Relaxed surfaces of HgCdTe2 (P-4m2)

Miller indices refer to the conventional cell with roughly a = 4.7 Å, c = 6.6 Å. A slab's termination, or an adsorbate's site, needn't be the most stable one. Unless it was free, the lattice is the bulk crystal's, which may come from another functional.

A (112) slab (7 Cd, 7 Hg and 14 Te atoms), relaxed in r2SCAN+rVV10:
28
Lattice="6.5262 0 0 0 9.2186 0 0 0 28.2177" pbc="T T F"
Te 4.865 2.294 6.928
Te 4.815 6.915 6.965
Hg 6.125 4.619 7.79
Cd 6.137 9.203 7.806
Hg 3.429 2.282 9.313
Cd 3.362 6.9 9.364
Te 1.743 4.58 9.549
Te 1.739 9.213 9.564
Te 4.951 6.883 11.749
Te 4.936 2.298 11.77
Cd 0.073 4.583 11.834
Hg 0.04 9.208 11.862
Cd 3.343 2.278 14.109
Te 1.722 4.588 14.104
Hg 3.387 6.887 14.109
Te 1.722 9.186 14.114
Te 4.936 2.257 16.448
Hg 0.04 4.565 16.356
Cd 0.073 9.191 16.383
Te 4.951 6.891 16.469
Te 1.739 4.561 18.653
Te 1.743 9.194 18.669
Hg 3.429 2.273 18.905
Cd 3.362 6.874 18.853
Cd 6.137 4.571 20.412
Hg 6.125 9.155 20.427
Te 4.865 2.261 21.29
Te 4.815 6.859 21.253

A (100) slab (3 Cd, 3 Hg and 6 Te atoms), relaxed in r2SCAN+rVV10 with the first 4 atoms held:
12
Lattice="4.6147 0 0 0 6.5109 0 0 0 25.9168" pbc="T T F"
Hg 0 0 11.805
Te 2.307 1.635 11.805
Cd 2.307 3.255 14.112
Te 0 4.876 14.112
Te 2.307 1.739 6.976
Hg 0 0.45 7.803
Cd 2.307 3.16 9.397
Te 0 4.805 9.547
Te 2.307 1.561 16.37
Hg 0 6.379 16.547
Cd 2.307 3.693 18.135
Te 0 4.991 18.973

A (210) slab (7 Cd, 7 Hg and 14 Te atoms), relaxed in r2SCAN+rVV10 with the first 12 atoms held:
28
Lattice="6.5109 0 0 0 10.3188 0 0 0 29.8582" pbc="T T F"
Te 1.635 0 12.349
Cd 3.255 5.159 12.349
Te 4.876 3.096 13.381
Hg 0 8.255 13.381
Cd 3.255 1.032 14.413
Te 1.635 6.191 14.413
Hg 0 4.128 15.445
Te 4.876 9.287 15.445
Te 1.635 2.064 16.477
Cd 3.255 7.223 16.477
Hg 0 0 17.509
Te 4.876 5.159 17.509
Te 1.923 8.127 8.158
Hg 0.072 9.954 8.596
Te 4.726 1.384 9.227
Hg 0.599 6.345 9.902
Te 1.921 3.974 10.141
Cd 3.355 9.459 10.28
Hg 0.074 2.234 11.314
Te 4.887 7.256 11.297
Cd 3.314 2.955 18.548
Te 1.663 8.219 18.565
Hg 0.124 5.988 19.58
Te 5.169 1.196 19.703
Cd 3.891 9.124 19.97
Te 1.516 3.781 20.648
Cd 3.377 5.582 21.164
Te 5.227 7.387 21.716
